Relaxed structures from a DFT study of these cases:
- an O vacancy near the interface of amorphous HfO2 on amorphous In3GaZn2O8
- an O vacancy with added 2 H near the interface of amorphous HfO2 on amorphous In3GaZn2O8

They can include metastable forms and reference structures, such as a clean host or a free molecule. Learned potentials proposed many of the starting structures, and made any amorphous part.

A periodic cell (Ga10H2Hf40In30O159Zn20, charge +2), relaxed in r2SCAN:
261
Lattice="11 0 0 0 11 0 0 0 26.6804" pbc="T T T"
O 4.34 5.73 0.332
In 1.724 9.254 0.28
O 5.067 10.997 0.525
Ga 0.839 4.077 0.749
O 3.474 8.253 0.733
O 10.511 5.388 0.908
In 9.628 1.827 0.953
Zn 5.046 1.873 1.066
O 0.408 7.776 1.132
O 6.982 5.298 1.432
Zn 6.906 7.396 1.434
O 7.428 9.632 1.478
O 8.858 7.332 1.594
In 9.623 9.383 1.801
O 0.565 2.613 1.915
O 0.708 10.197 1.931
In 1.859 0.949 2.027
O 1.933 5.029 2.013
In 4.849 9.497 1.972
In 3.653 6.489 2.114
Zn 7.214 0.408 2.236
In 8.87 5.255 2.317
O 3.55 2.164 2.398
Ga 0.729 6.447 2.411
O 9.232 0.399 2.482
O 6.384 2.253 2.516
Zn 5.911 4.107 2.462
O 9.117 3.191 2.749
O 5.379 7.598 2.771
O 3.131 10.407 2.967
Zn 3.007 3.78 3.318
O 2.117 7.314 3.315
O 4.579 5.004 3.485
O 5.802 10.693 3.538
O 10.511 5.875 3.669
In 1.562 9.227 3.745
Zn 4.293 0.886 3.779
Zn 7.739 2.391 3.938
O 10.28 9.075 3.904
In 10.958 3.419 3.956
O 0.688 1.295 4.231
O 7.885 5.621 4.219
In 9.966 0.123 4.511
In 5.766 6.564 4.654
In 9.238 7.361 4.66
O 8.023 0.668 4.945
O 1.837 3.847 4.851
O 7.277 8.068 4.923
In 6.651 9.932 5.318
O 3.522 1.408 5.42
O 7.037 3.07 5.639
O 9.769 3.643 5.641
O 3.858 6.878 5.744
Ga 8.065 4.632 5.817
O 1.87 9.181 5.815
In 1.548 1.386 6.175
In 2.597 5.244 6.207
O 6.287 5.453 6.335
O 4.743 9.72 6.34
O 10.717 0.1 6.513
O 9.884 7.971 6.54
Ga 3.401 8.441 6.57
Ga 4.245 0.446 6.812
Zn 5.465 3.561 6.793
In 7.629 1.433 6.929
Zn 0.298 9.216 6.943
O 7.465 10.362 7.211
O 5.565 1.56 7.401
O 8.772 5.348 7.414
O 0.977 5.545 7.433
O 3.788 4.156 7.47
In 10.51 4.006 7.659
O 2.713 0.423 7.811
O 0.827 2.335 7.934
Ga 9.098 7.096 7.903
O 9.05 2.319 8.1
Zn 6.452 6.012 8.129
O 2.978 8.115 8.398
In 10.325 0.595 8.551
O 7.508 7.579 8.744
O 6.355 4.041 8.775
O 0.518 9.754 8.859
Zn 1.318 6.628 8.978
In 7.023 9.706 9.094
O 10.332 7.017 9.269
Zn 5.392 1.285 9.386
Zn 2.102 2.078 9.363
In 2.626 10.002 9.385
In 4.354 4.422 9.491
O 4.885 10.369 9.608
O 7.253 1.156 9.742
O 9.069 10.025 9.731
In 7.996 3.309 9.774
O 9.994 4.251 9.81
O 5.325 6.378 9.755
O 3.99 2.435 9.896
O 2.684 5.59 10.15
Ga 10.506 8.778 10.239
In 3.675 7.41 10.423
O 10.402 1.23 10.517
O 2.274 0.514 10.73
O 1.282 7.831 10.67
Ga 9.768 5.911 10.796
In 6.984 7.089 11.003
O 6.595 9.11 11.136
O 1.663 3.016 11.178
O 7.953 5.262 11.208
In 8.527 0.541 11.262
O 9.141 7.655 11.347
In 10.612 3.049 11.601
O 3.461 9.084 11.581
Ga 5.075 10.092 11.581
Zn 0.73 0.383 11.838
O 8.453 2.696 11.826
In 3.55 1.905 11.924
O 10.863 9.654 12.028
O 4.104 4.024 12.14
In 2.081 4.852 12.055
O 5.413 0.858 12.247
O 10.864 5.22 12.179
O 5.382 6.764 12.531
In 1.437 8.321 12.704
Zn 8.143 4.276 12.899
Ga 5.121 5.097 13.134
In 9.193 8.78 13.122
O 8.1 10.672 13.062
O 10.825 1.526 13.152
O 2.281 6.472 13.432
O 2.626 0.996 13.574
O 5.17 9.805 13.645
H 6.476 4.311 13.679
O 10.76 7.543 13.89
O 1.324 3.908 13.951
Zn 5.877 8.02 13.964
O 7.739 7.722 14.079
Hf 6.364 0.364 14.192
O 9.209 4.663 14.399
Hf 0.115 5.641 14.362
Zn 3.386 10.392 14.359
Zn 9.755 0.748 14.676
Hf 1.206 2.019 14.693
O 2.229 8.826 14.655
H 3.421 4.52 14.795
O 4.222 5.08 14.89
O 5.293 1.983 15.031
O 8.056 0.446 15.419
Hf 3.04 7.129 15.387
O 0.452 10.974 15.376
Zn 8.346 6.727 15.558
O 10.455 2.449 15.657
O 4.902 7.848 15.656
Hf 5.884 3.819 15.872
O 1.575 5.824 15.935
O 5.76 10.726 16.105
O 2.523 2.471 16.204
O 10.077 5.976 16.223
O 7.548 2.827 16.343
O 6.886 5.486 16.29
O 3.053 10.775 16.297
Hf 9.327 3.913 16.409
Hf 1.291 9.785 16.707
Hf 4.331 1.198 16.842
O 7.644 7.928 17.043
O 2.441 7.905 17.241
Hf 5.81 8.92 17.179
Hf 7.827 0.928 17.346
O 4.75 3.415 17.346
O 10.776 8.306 17.383
O 0.119 4.117 17.613
Hf 0.653 6.446 17.696
O 9.498 10.698 17.68
Hf 1.983 3.333 17.926
O 8.617 4.689 18.159
O 5.96 1.282 18.284
O 9.233 2.095 18.272
Hf 7.077 6.041 18.326
O 5.293 7.4 18.412
Hf 9.028 8.818 18.354
O 4.501 9.915 18.49
O 7.216 10.033 18.472
O 1.271 10.701 18.49
O 3.373 1.898 18.643
O 2.193 5.174 18.737
O 0.892 2.147 19.141
Hf 10.472 0.579 19.276
O 5.982 4.823 19.311
Hf 3.628 8.177 19.423
Hf 5.265 3.002 19.483
Hf 10.028 3.7 19.453
O 10.674 5.893 19.498
O 8.322 7.199 19.493
O 1.507 7.727 19.724
O 10.009 9.492 20.008
Hf 5.897 10.702 20.021
Hf 2.5 0.702 20.096
O 6.849 2.445 20.512
O 4.525 1.046 20.71
O 9.819 1.97 20.73
O 8.675 4.532 20.698
Hf 1.53 5.791 20.661
O 3.633 6.584 20.666
O 2.715 9.735 20.734
O 5.066 9.039 20.89
O 0.635 0.199 21.023
O 0.467 4.016 21.04
O 4.302 3.697 21.146
Hf 9.29 6.361 21.154
Hf 0.705 9.085 21.204
O 7.339 10.635 21.35
O 2.303 1.947 21.715
O 0.108 6.996 21.874
Hf 7.511 3.494 22.02
Hf 0.319 2.159 22.109
O 8.037 7.622 22.102
Hf 4.403 5.503 22.238
O 6.415 5.204 22.393
O 2.26 5.642 22.544
Hf 3.906 9.142 22.614
Hf 4.158 2.156 22.668
Hf 8.212 9.539 22.673
O 1.969 8.571 22.822
O 10.227 9.407 22.799
O 4.201 0.041 23.115
O 8.86 5.352 23.069
O 6.199 2.362 23.252
O 8.91 2.614 23.294
O 4.811 7.376 23.273
O 4.035 4.053 23.627
O 0.605 0.681 23.735
O 0.451 3.262 23.826
Hf 7.264 6.59 23.813
Hf 1.356 6.873 23.843
O 7.276 8.651 24.268
O 8.618 10.926 24.26
O 3.22 1.839 24.567
Hf 9.732 4.207 24.559
Hf 7.522 1.706 24.698
Hf 10.512 10.249 24.703
O 6.134 0.189 24.931
O 10.935 5.912 24.905
O 3.751 9.198 24.856
O 5.758 5.793 25.001
O 2.808 6.301 25.054
O 0.593 8.504 25.247
Hf 4.128 0.119 25.274
Hf 1.181 1.888 25.287
O 8.051 3.509 25.506
O 8.415 6.255 25.49
Hf 3.863 4.304 25.601
Hf 4.489 7.377 25.604
Hf 7.284 9.882 26.082
O 10.848 0.557 26.216
O 10.604 3.115 26.199
O 9.293 9.143 26.22
O 5.305 3.132 26.334
O 2.174 3.507 26.293
Zn 6.758 4.683 26.308
Hf 10.037 7.114 26.358
O 2.387 0.309 26.518
O 6.046 8.281 26.561
O 7.923 0.955 26.659

A periodic cell (Ga10H2Hf40In30O159Zn20, charge +2), relaxed in r2SCAN:
261
Lattice="11 0 0 0 11 0 0 0 26.6804" pbc="T T T"
O 4.343 5.752 0.317
In 1.724 9.262 0.277
O 5.094 10.998 0.499
Ga 0.825 4.092 0.748
O 3.481 8.268 0.718
O 10.493 5.396 0.889
In 9.621 1.831 0.958
Zn 5.081 1.866 1.083
O 0.402 7.788 1.125
O 7.008 5.295 1.409
Zn 6.901 7.383 1.413
O 7.405 9.67 1.476
O 8.847 7.346 1.566
In 9.608 9.389 1.794
O 0.581 2.616 1.91
O 0.696 10.219 1.906
In 1.877 0.96 1.993
O 1.939 5.063 1.972
In 4.869 9.509 1.966
In 3.662 6.507 2.112
Zn 7.219 0.403 2.33
In 8.884 5.261 2.33
O 3.577 2.156 2.412
Zn 5.933 4.109 2.443
Ga 0.737 6.464 2.409
O 9.23 0.402 2.478
O 6.433 2.263 2.505
O 9.146 3.195 2.757
O 5.393 7.606 2.751
O 3.131 10.411 2.921
Zn 3.03 3.801 3.274
O 2.12 7.346 3.295
O 4.608 5.014 3.453
O 5.776 10.698 3.561
O 10.507 5.915 3.655
In 1.539 9.255 3.704
Zn 4.24 0.86 3.827
O 10.265 9.078 3.886
Zn 7.76 2.434 3.958
In 10.996 3.376 3.978
O 7.894 5.607 4.232
O 0.693 1.263 4.257
In 9.948 0.114 4.509
In 5.78 6.564 4.651
In 9.244 7.366 4.666
O 1.857 3.942 4.768
O 8.006 0.675 4.935
O 7.29 8.081 4.881
In 6.644 9.926 5.331
O 3.491 1.324 5.49
O 9.799 3.639 5.642
O 7.059 3.086 5.665
O 3.842 6.894 5.656
O 1.869 9.315 5.761
Ga 8.1 4.64 5.851
In 1.539 1.122 6.224
In 2.602 5.259 6.189
O 6.325 5.498 6.358
O 4.76 9.688 6.354
O 10.663 0.009 6.513
Ga 3.367 8.448 6.509
O 9.928 7.897 6.553
Zn 5.502 3.577 6.813
Ga 4.261 0.395 6.891
In 7.634 1.421 6.938
Zn 0.336 9.145 6.969
O 7.478 10.347 7.216
O 5.572 1.556 7.406
O 3.823 4.192 7.446
O 8.824 5.279 7.463
O 1.047 5.478 7.51
In 10.588 3.94 7.664
O 2.754 0.284 7.926
O 0.854 2.213 7.927
Ga 9.179 7.014 7.937
O 9.078 2.296 8.085
Zn 6.409 6.039 8.165
O 2.857 8.048 8.243
In 10.309 0.547 8.546
O 6.352 4.062 8.783
O 7.569 7.528 8.755
O 0.507 9.734 8.861
Zn 1.525 6.667 8.996
In 7.04 9.638 9.089
Zn 2.173 1.882 9.32
O 10.442 6.979 9.289
Zn 5.419 1.291 9.393
In 4.331 4.447 9.461
In 2.663 9.728 9.511
O 4.996 10.357 9.626
O 7.278 1.208 9.743
O 9.056 9.999 9.747
In 8.022 3.321 9.754
O 10.048 4.194 9.809
O 5.303 6.404 9.838
O 4.005 2.442 9.9
Ga 10.527 8.75 10.222
O 2.718 5.562 10.297
O 10.415 1.186 10.504
O 1.397 7.965 10.676
O 2.345 0.384 10.755
Ga 9.838 5.856 10.78
In 7.045 7.026 10.98
O 1.679 2.892 11.214
O 8.018 5.21 11.189
In 3.823 7.111 11.183
O 6.685 9.055 11.191
In 8.525 0.537 11.254
O 9.183 7.598 11.327
In 10.623 2.997 11.592
O 3.591 9.086 11.636
Ga 5.18 10.079 11.564
Zn 0.737 0.325 11.759
O 8.494 2.664 11.827
In 3.559 1.841 11.899
O 10.835 9.622 12.032
In 2.118 4.688 12.165
O 10.922 5.183 12.173
O 5.464 0.849 12.285
O 4.119 3.917 12.348
O 5.48 6.635 12.606
In 1.382 8.273 12.747
Zn 8.034 4.205 12.896
O 10.84 1.399 13.124
In 9.18 8.764 13.064
O 8.1 10.686 13.078
O 2.651 6.516 13.206
Ga 5.137 4.982 13.387
O 2.775 1.05 13.692
H 6.527 4.16 13.725
O 5.258 9.786 13.697
O 10.749 7.448 13.846
O 1.233 3.853 13.984
Zn 5.898 7.968 14.01
O 7.768 7.793 14.118
Hf 6.395 0.346 14.182
Hf 0.001 5.533 14.35
Zn 3.389 10.292 14.325
O 9.171 4.586 14.374
H 4.282 2.177 14.557
O 2.262 8.71 14.626
Zn 9.746 0.638 14.66
Hf 1.124 1.947 14.677
O 5.09 2.061 15.095
O 4.461 5.231 15.103
Hf 3.14 6.981 15.348
O 8.05 0.453 15.428
O 0.443 10.862 15.362
Zn 8.43 6.809 15.546
O 10.351 2.395 15.611
O 4.91 7.947 15.694
O 1.529 5.851 15.806
O 10.042 5.934 16.206
O 5.8 10.835 16.163
O 2.31 2.105 16.293
Hf 5.716 4.063 16.338
O 7.049 5.565 16.265
O 3.098 10.558 16.29
O 7.362 2.845 16.365
Hf 9.217 3.857 16.392
Hf 1.296 9.703 16.72
Hf 4.185 1.059 16.959
O 7.649 7.961 17.074
Hf 5.797 8.968 17.199
Hf 7.751 0.95 17.339
O 2.461 7.799 17.259
O 4.177 3.334 17.367
O 10.769 8.266 17.387
O 0.132 4.095 17.543
Hf 0.657 6.374 17.629
O 9.465 10.729 17.678
Hf 2.013 3.267 17.895
O 9.192 2.14 18.219
O 8.664 4.74 18.153
Hf 7.171 6.127 18.244
O 5.885 1.33 18.314
O 5.926 4.582 18.431
Hf 9.053 8.858 18.361
O 5.352 7.433 18.461
O 4.474 9.956 18.488
O 7.195 10.081 18.505
O 1.242 10.673 18.493
O 3.297 1.744 18.731
O 2.154 5.16 18.717
O 0.865 2.167 19.164
Hf 10.457 0.611 19.254
Hf 10.045 3.724 19.415
Hf 3.606 8.175 19.416
Hf 5.128 2.98 19.453
O 10.688 5.897 19.482
O 8.357 7.237 19.501
O 1.517 7.745 19.769
O 9.992 9.521 20.022
Hf 5.876 10.712 20.054
Hf 2.447 0.684 20.202
O 6.775 2.674 20.454
O 8.65 4.573 20.644
Hf 1.527 5.786 20.63
O 3.659 6.581 20.635
O 9.772 1.994 20.695
O 4.536 1.095 20.759
O 2.707 9.734 20.764
O 5.054 9.065 20.9
O 0.584 0.215 21.045
O 4.258 3.797 21.081
O 0.419 4.038 21.062
Hf 9.301 6.371 21.144
Hf 0.683 9.083 21.219
O 7.325 10.704 21.369
O 2.271 1.983 21.763
O 0.103 7.009 21.875
Hf 7.525 3.558 22.018
Hf 0.247 2.188 22.12
O 8.046 7.637 22.092
O 6.394 5.256 22.32
Hf 4.373 5.558 22.274
O 2.248 5.67 22.525
Hf 3.888 9.17 22.633
Hf 4.149 2.191 22.669
Hf 8.211 9.558 22.657
O 1.955 8.595 22.843
O 10.223 9.403 22.808
O 8.826 5.336 23.044
O 4.171 0.074 23.115
O 6.211 2.397 23.212
O 8.962 2.619 23.257
O 4.805 7.411 23.267
O 4.036 4.069 23.618
O 0.585 0.703 23.734
O 0.459 3.29 23.833
Hf 7.254 6.622 23.799
Hf 1.341 6.889 23.838
O 7.268 8.681 24.245
O 8.626 10.94 24.23
O 3.229 1.873 24.574
Hf 9.734 4.224 24.554
Hf 7.541 1.712 24.656
Hf 10.506 10.262 24.707
O 6.134 0.22 24.898
O 10.921 5.929 24.894
O 3.756 9.223 24.855
O 5.747 5.802 24.968
O 2.81 6.314 25.029
O 0.584 8.514 25.249
Hf 4.13 0.147 25.273
Hf 1.174 1.906 25.281
O 8.023 3.534 25.438
O 8.408 6.284 25.458
Hf 3.852 4.314 25.603
Hf 4.486 7.395 25.606
Hf 7.269 9.92 26.084
O 10.855 0.568 26.216
O 10.582 3.122 26.195
O 9.276 9.167 26.213
O 2.158 3.526 26.287
Zn 6.746 4.69 26.288
O 5.285 3.156 26.361
Hf 10.023 7.131 26.357
O 2.394 0.325 26.512
O 6.06 8.285 26.54
O 7.941 0.981 26.608

A periodic cell (Ga10H2Hf40In30O159Zn20, charge +2), relaxed in r2SCAN:
261
Lattice="11 0 0 0 11 0 0 0 26.6804" pbc="T T T"
O 4.33 5.733 0.332
In 1.725 9.254 0.281
O 5.075 10.998 0.523
O 3.472 8.252 0.735
Ga 0.837 4.078 0.751
O 10.509 5.388 0.905
In 9.631 1.823 0.956
Zn 5.051 1.874 1.065
O 0.409 7.776 1.135
O 6.983 5.295 1.429
Zn 6.906 7.389 1.432
O 7.43 9.635 1.481
O 8.857 7.331 1.593
In 9.622 9.381 1.804
O 0.566 2.611 1.913
O 0.706 10.197 1.929
In 1.861 0.947 2.017
O 1.931 5.029 2.017
In 4.854 9.493 1.966
In 3.652 6.488 2.118
Zn 7.216 0.409 2.24
In 8.871 5.254 2.316
O 3.551 2.163 2.391
Ga 0.729 6.447 2.414
O 9.232 0.397 2.485
O 6.385 2.251 2.52
Zn 5.912 4.105 2.46
O 9.117 3.19 2.744
O 5.381 7.596 2.772
O 3.133 10.405 2.956
Zn 3.007 3.776 3.314
O 2.116 7.315 3.317
O 4.58 5 3.483
O 5.802 10.69 3.534
O 10.511 5.872 3.67
In 1.562 9.23 3.74
Zn 4.293 0.884 3.769
Zn 7.745 2.39 3.94
O 10.281 9.07 3.906
In 10.958 3.413 3.954
O 0.681 1.287 4.23
O 7.887 5.617 4.219
In 9.963 0.115 4.516
In 5.77 6.56 4.652
In 9.243 7.356 4.665
O 1.838 3.834 4.847
O 8.022 0.666 4.948
O 7.283 8.064 4.923
In 6.653 9.929 5.309
O 3.511 1.396 5.407
O 7.033 3.066 5.638
O 9.761 3.623 5.634
O 3.857 6.867 5.734
Ga 8.064 4.625 5.815
O 1.873 9.185 5.81
In 1.543 1.378 6.17
In 2.6 5.23 6.204
O 6.289 5.451 6.333
O 4.745 9.713 6.33
O 10.721 0.08 6.518
O 9.895 7.96 6.548
Ga 3.403 8.433 6.553
Ga 4.241 0.438 6.795
Zn 5.462 3.56 6.787
In 7.625 1.431 6.935
Zn 0.311 9.202 6.952
O 7.466 10.354 7.204
O 5.558 1.554 7.38
O 8.777 5.331 7.412
O 0.955 5.527 7.398
O 3.792 4.155 7.474
In 10.5 3.981 7.658
O 2.716 0.428 7.809
O 0.82 2.315 7.93
Ga 9.108 7.074 7.904
O 9.052 2.306 8.102
Zn 6.448 5.997 8.133
O 2.977 8.118 8.377
In 10.315 0.574 8.548
O 7.514 7.549 8.736
O 6.358 4.032 8.772
O 0.537 9.739 8.878
Zn 1.296 6.576 8.958
In 7.028 9.662 9.067
O 10.335 6.996 9.283
Zn 5.389 1.273 9.357
Zn 2.087 2.074 9.361
In 2.648 10.008 9.372
In 4.37 4.415 9.505
O 4.884 10.365 9.588
O 7.249 1.163 9.707
O 9.078 9.994 9.716
In 7.995 3.31 9.794
O 10.001 4.222 9.815
O 5.311 6.375 9.765
O 3.983 2.424 9.873
O 2.662 5.55 10.091
Ga 10.52 8.745 10.241
In 3.635 7.397 10.378
O 10.383 1.202 10.521
O 1.324 7.776 10.67
O 2.304 0.489 10.765
Ga 9.739 5.87 10.807
In 6.982 7.052 11.016
O 6.609 9.098 11.094
In 8.489 0.515 11.225
O 1.615 2.958 11.167
O 7.955 5.215 11.211
O 9.137 7.625 11.358
O 3.497 9.071 11.577
Ga 5.102 10.078 11.554
In 10.562 3.012 11.65
Zn 0.706 0.339 11.775
In 3.57 1.925 11.883
O 8.445 2.654 11.852
In 2.006 4.817 11.98
O 10.923 9.587 12.025
O 4.067 4.059 12.128
O 5.45 0.845 12.229
O 10.863 5.199 12.169
O 5.55 6.797 12.585
In 1.554 8.252 12.695
Zn 7.851 4.188 12.958
O 8.093 10.615 13.008
In 9.286 8.742 13.124
O 10.912 1.45 13.164
Ga 4.564 5.425 13.205
O 2.766 6.437 13.242
O 2.873 1.148 13.71
H 6.369 4.144 13.689
O 5.243 9.815 13.678
O 10.883 7.436 13.816
O 1.259 3.915 13.919
Zn 5.954 8.018 14.023
Hf 6.465 0.32 14.135
O 7.832 7.852 14.2
H 4.236 1.891 14.43
O 9.147 4.582 14.376
Hf 10.991 5.531 14.369
Zn 3.425 10.346 14.376
O 2.316 8.74 14.624
Zn 9.856 0.705 14.727
Hf 1.234 2.052 14.699
O 5.093 1.958 14.941
O 4.386 5.302 15.04
O 8.146 0.366 15.373
Hf 3.139 7.037 15.433
O 0.564 10.961 15.382
O 10.474 2.459 15.649
Zn 8.34 6.749 15.61
O 4.93 7.991 15.691
Hf 5.802 3.967 15.787
O 1.509 5.883 15.846
O 7.441 2.759 16.214
O 10.009 5.928 16.232
O 5.899 10.871 16.171
O 2.513 2.394 16.258
O 6.944 5.468 16.347
O 3.14 10.703 16.307
Hf 9.22 3.846 16.408
Hf 1.359 9.75 16.728
Hf 4.334 1.162 16.972
O 7.633 7.939 17.088
Hf 5.822 8.977 17.215
Hf 7.79 0.895 17.29
O 4.782 3.362 17.316
O 2.491 7.869 17.276
O 10.793 8.291 17.365
O 0.104 4.119 17.594
Hf 0.628 6.409 17.653
O 9.499 10.699 17.657
Hf 1.96 3.328 17.928
O 9.205 2.112 18.2
O 8.585 4.662 18.173
O 5.977 1.296 18.36
Hf 7.08 6.064 18.357
O 5.304 7.461 18.438
Hf 9.048 8.825 18.353
O 4.499 10.003 18.497
O 7.239 10.055 18.513
O 1.292 10.696 18.486
O 3.37 1.926 18.699
O 2.178 5.186 18.706
O 0.876 2.143 19.13
Hf 10.465 0.586 19.251
O 5.937 4.876 19.322
Hf 10.007 3.703 19.433
Hf 3.616 8.205 19.425
Hf 5.266 3.041 19.483
O 10.667 5.896 19.486
O 8.34 7.21 19.508
O 1.501 7.752 19.75
O 10.013 9.512 20.001
Hf 2.495 0.714 20.133
Hf 5.917 10.75 20.059
O 6.835 2.49 20.536
Hf 1.522 5.804 20.642
O 3.628 6.602 20.646
O 4.519 1.065 20.748
O 9.798 1.97 20.69
O 8.669 4.539 20.698
O 2.712 9.751 20.752
O 5.067 9.074 20.894
O 0.621 0.213 21.016
O 0.452 4.02 21.029
O 4.277 3.714 21.143
Hf 9.294 6.361 21.161
Hf 0.701 9.096 21.213
O 7.347 10.674 21.395
O 2.283 1.959 21.739
O 0.105 6.999 21.875
Hf 7.514 3.518 22.043
Hf 0.286 2.17 22.104
O 8.04 7.623 22.11
Hf 4.394 5.517 22.224
O 6.406 5.219 22.397
O 2.256 5.654 22.526
Hf 3.907 9.154 22.62
Hf 4.154 2.174 22.672
Hf 8.211 9.538 22.687
O 1.968 8.58 22.829
O 10.226 9.408 22.804
O 4.192 0.054 23.127
O 8.849 5.343 23.072
O 6.2 2.376 23.264
O 8.933 2.607 23.284
O 4.806 7.383 23.27
O 4.035 4.073 23.624
O 0.594 0.689 23.732
O 0.455 3.272 23.822
Hf 7.259 6.594 23.82
Hf 1.356 6.877 23.837
O 7.269 8.653 24.277
O 8.622 10.922 24.269
O 3.224 1.857 24.576
Hf 9.738 4.21 24.562
Hf 7.53 1.702 24.694
Hf 10.516 10.252 24.708
O 6.137 0.193 24.93
O 10.934 5.918 24.901
O 3.755 9.205 24.863
O 5.757 5.802 25.009
O 2.808 6.305 25.047
O 0.594 8.505 25.25
Hf 4.13 0.128 25.276
Hf 1.181 1.895 25.28
O 8.046 3.513 25.488
O 8.416 6.26 25.491
Hf 3.86 4.308 25.6
Hf 4.485 7.381 25.607
Hf 7.282 9.886 26.088
O 10.854 0.56 26.218
O 10.601 3.115 26.197
O 9.293 9.146 26.223
O 5.302 3.14 26.341
O 2.168 3.516 26.291
Zn 6.756 4.678 26.306
Hf 10.038 7.117 26.358
O 2.389 0.311 26.517
O 6.04 8.286 26.57
O 7.925 0.962 26.659
